Relaxed point defects in ScAlO3 (R3c)

Each is one defect in a periodic cell, named by the atoms that it adds and removes. Nearby atoms may have rearranged, and its site needn't be the most stable one. Unless it was free, the lattice is the bulk crystal's, which may come from another functional.

One Sc vacancy (Al16O48Sc15, net moment 3 μB), relaxed in r2SCAN:
79
Lattice="5.0679 8.7778 0 5.0679 -8.7778 0 0 5.8519 -8.7733" pbc="T T T"
Al 5.068 -2.926 -8.695
Al 2.528 1.47 -8.735
Al 7.599 1.454 -8.735
Al 5.077 5.854 -8.735
O 4.51 -1.397 -7.776
O 6.557 0.204 -7.81
O 4.126 1.186 -7.8
O 1.966 2.997 -7.81
O 7.046 2.98 -7.8
O 4.032 4.612 -7.8
O 9.091 4.604 -7.776
O 1.603 5.571 -7.776
O 6.68 5.577 -7.81
O 4.523 7.377 -7.789
O 6.554 9.006 -7.789
O 4.127 9.95 -7.789
Sc 5.068 2.926 -7.233
Sc 2.552 7.305 -7.239
Sc 7.601 7.335 -7.239
Sc 5.051 11.693 -7.239
Al 5.023 0.018 -6.572
Al 7.608 4.341 -6.572
Al 2.572 4.418 -6.572
Al 5.068 8.778 -6.56
O 6.199 -1.094 -5.594
O 3.463 -0.279 -5.601
O 5.63 1.527 -5.623
O 3.575 3.139 -5.623
O 8.646 3.138 -5.601
O 1.021 3.956 -5.594
O 5.999 4.113 -5.623
O 3.095 5.918 -5.601
O 7.984 5.915 -5.594
O 6.12 7.524 -5.6
O 3.455 8.494 -5.6
O 5.628 10.316 -5.6
Sc 2.531 1.469 -4.984
Sc 7.598 1.458 -4.984
Sc 5.075 5.851 -4.984
Al 5.022 -5.808 -4.298
Al 7.587 -1.524 -4.298
Al 2.595 -1.445 -4.298
Al 5.068 2.926 -4.341
O 1.958 0.079 -3.405
O 7.04 0.054 -3.405
O 4.028 1.678 -3.415
O 9.089 1.656 -3.405
O 6.669 2.65 -3.415
O 1.594 2.654 -3.405
O 4.507 4.45 -3.415
O 6.569 6.07 -3.405
O 4.157 7.043 -3.405
O 4.497 -4.415 -3.286
O 6.642 -2.676 -3.286
O 4.064 -1.687 -3.286
Sc 5.058 -0.019 -2.802
Sc 2.522 4.407 -2.802
Sc 7.623 4.39 -2.802
Sc 5.068 8.778 -2.78
Al 5.068 -2.926 -2.287
Al 2.529 1.473 -2.141
Al 7.596 1.453 -2.141
Al 5.079 5.852 -2.141
O 6.125 -4.158 -1.197
O 3.472 -3.226 -1.197
O 5.606 -1.394 -1.197
O 8.634 0.201 -1.202
O 3.56 0.252 -1.185
O 0.925 1.2 -1.202
O 6 1.192 -1.21
O 3.1 2.986 -1.21
O 8.137 2.957 -1.185
O 6.103 4.6 -1.21
O 3.506 5.569 -1.185
O 5.645 7.377 -1.202
Sc 5.062 -5.814 -0.667
Sc 2.57 -1.477 -0.667
Sc 7.572 -1.488 -0.667
Sc 5.068 2.926 -0.635
